Relaxed crystal structures

BiTe2 (R-3m), relaxed in rev-vdW-DF2:
{"group": "R-3m", "cell": {"a": 4.255, "c": 19.326}, "sites": [["Bi", "3a", 0, 0, 0], ["Te", "6c", 0, 0, 0.2321]]}

ZnIn3Te5 (P3m1), relaxed in rev-vdW-DF2:
{"group": "P3m1", "cell": {"a": 4.459, "c": 17.921}, "sites": [["Te", "1a", 0, 0, 0], ["In", "1c", "2/3", "1/3", 0.072], ["Te", "1c", "2/3", "1/3", 0.2328], ["Zn", "1b", "1/3", "2/3", 0.2814], ["Te", "1b", "1/3", "2/3", 0.4264], ["In", "1a", 0, 0, 0.5153], ["Te", "1c", "2/3", "1/3", 0.6083], ["In", "1c", "2/3", "1/3", 0.7648], ["Te", "1b", "1/3", "2/3", 0.8381]]}

BiMg2ZnTe5 (P3m1), relaxed in rev-vdW-DF2:
{"group": "P3m1", "cell": {"a": 4.484, "c": 17.321}, "sites": [["Te", "1a", 0, 0, 0], ["Zn", "1c", "2/3", "1/3", 0.0467], ["Te", "1c", "2/3", "1/3", 0.2014], ["Mg", "1b", "1/3", "2/3", 0.2579], ["Te", "1b", "1/3", "2/3", 0.4195], ["Bi", "1a", 0, 0, 0.5221], ["Te", "1c", "2/3", "1/3", 0.6237], ["Mg", "1c", "2/3", "1/3", 0.7869], ["Te", "1b", "1/3", "2/3", 0.8431]]}

NaBiMg2ZnTe5 (R3m), relaxed in rev-vdW-DF2:
{"group": "R3m", "cell": {"a": 4.477, "c": 56.658}, "sites": [["Te", "3a", 0, 0, 0], ["Zn", "3a", 0, 0, 0.6832], ["Te", "3a", 0, 0, 0.73], ["Mg", "3a", 0, 0, 0.4138], ["Te", "3a", 0, 0, 0.4632], ["Bi", "3a", 0, 0, 0.1611], ["Te", "3a", 0, 0, 0.8591], ["Mg", "3a", 0, 0, 0.9082], ["Te", "3a", 0, 0, 0.5944], ["Na", "3a", 0, 0, 0.2967]]}

Cu2Sc5Te8 (R-3m), relaxed in rev-vdW-DF2:
{"group": "R-3m", "cell": {"a": 4.142, "c": 81.513}, "sites": [["Sc", "3a", 0, 0, 0], ["Sc", "6c", 0, 0, 0.3762], ["Sc", "6c", 0, 0, 0.4612], ["Cu", "6c", 0, 0, 0.0941], ["Te", "6c", 0, 0, 0.6876], ["Te", "6c", 0, 0, 0.0623], ["Te", "6c", 0, 0, 0.7714], ["Te", "6c", 0, 0, 0.147]]}

Lu2Mg2Rh3Te8 (R-3m), relaxed in rev-vdW-DF2:
{"group": "R-3m", "cell": {"a": 4.214, "c": 75.283}, "sites": [["Rh", "3a", 0, 0, 0], ["Rh", "6c", 0, 0, 0.0378], ["Mg", "6c", 0, 0, 0.075], ["Lu", "6c", 0, 0, 0.4571], ["Te", "6c", 0, 0, 0.6845], ["Te", "6c", 0, 0, 0.3855], ["Te", "6c", 0, 0, 0.7638], ["Te", "6c", 0, 0, 0.145]]}

Sc2RhTe6 (P-31m), relaxed in rev-vdW-DF2:
{"group": "P-31m", "cell": {"a": 6.347, "c": 7.258}, "sites": [["Rh", "1a", 0, 0, 0], ["Sc", "2c", "1/3", "2/3", 0], ["Te", "6k", 0.3175, 0, 0.2577]]}

Mg6Zn4In3Te14 (P-3m1), relaxed in rev-vdW-DF2:
{"group": "P-3m1", "cell": {"a": 4.44, "c": 50.014}, "sites": [["In", "1a", 0, 0, 0], ["Te", "2d", "1/3", "2/3", 0.0349], ["In", "2d", "1/3", "2/3", 0.9277], ["Te", "2c", 0, 0, 0.1028], ["Mg", "2c", 0, 0, 0.1592], ["Te", "2d", "1/3", "2/3", 0.1796], ["Mg", "2d", "1/3", "2/3", 0.2359], ["Te", "2d", "1/3", "2/3", 0.7438], ["Mg", "2d", "1/3", "2/3", 0.6875], ["Te", "2d", "1/3", "2/3", 0.3327], ["Zn", "2d", "1/3", "2/3", 0.3862], ["Te", "2c", 0, 0, 0.4026], ["Zn", "2c", 0, 0, 0.4562], ["Te", "2d", "1/3", "2/3", 0.5272]]}

Mg6Zn4In3Te14 (P-3m1), relaxed in r2SCAN+rVV10:
{"group": "P-3m1", "cell": {"a": 4.412, "c": 49.659}, "sites": [["In", "1a", 0, 0, 0], ["Te", "2d", "1/3", "2/3", 0.0347], ["In", "2d", "1/3", "2/3", 0.9279], ["Te", "2c", 0, 0, 0.1023], ["Mg", "2c", 0, 0, 0.1588], ["Te", "2d", "1/3", "2/3", 0.1791], ["Mg", "2d", "1/3", "2/3", 0.2354], ["Te", "2d", "1/3", "2/3", 0.7443], ["Mg", "2d", "1/3", "2/3", 0.6879], ["Te", "2d", "1/3", "2/3", 0.3323], ["Zn", "2d", "1/3", "2/3", 0.3859], ["Te", "2c", 0, 0, 0.4021], ["Zn", "2c", 0, 0, 0.4558], ["Te", "2d", "1/3", "2/3", 0.5281]]}
